Relaxed crystal structures

NaH2SeI (Pmma), relaxed in r2SCAN+rVV10:
{"group": "Pmma", "cell": {"a": 8.075, "b": 4.478, "c": 6.817}, "sites": [["Na", "2a", 0, 0, 0], ["H", "4k", 0.25, 0.2338, 0.4845], ["Se", "2e", 0.25, 0, 0.332], ["I", "2f", 0.25, 0.5, 0.8546]]}

Sc2CSe (P63/mmc), relaxed in r2SCAN+rVV10:
{"group": "P6_3/mmc", "cell": {"a": 3.499, "c": 12.258}, "sites": [["Sc", "4f", "1/3", "2/3", 0.0984], ["C", "2a", 0, 0, 0], ["Se", "2d", "1/3", "2/3", 0.75]]}

B6Se (Pmna), relaxed in r2SCAN+rVV10:
{"group": "Pmna", "cell": {"a": 5.937, "b": 5.348, "c": 8.36}, "sites": [["B", "8i", 0.158, 0.1342, 0.1641], ["B", "8i", 0.235, 0.147, 0.9581], ["B", "4h", 0, 0.3361, 0.0189], ["B", "4h", 0, 0.851, 0.1607], ["Se", "4h", 0, 0.6697, 0.3669]]}

Sc2O2Se (P63/mmc), relaxed in r2SCAN+rVV10:
{"group": "P6_3/mmc", "cell": {"a": 3.57, "c": 12.849}, "sites": [["Sc", "4f", "1/3", "2/3", 0.3976], ["O", "4f", "1/3", "2/3", 0.5634], ["Se", "2b", 0, 0, 0.25]]}
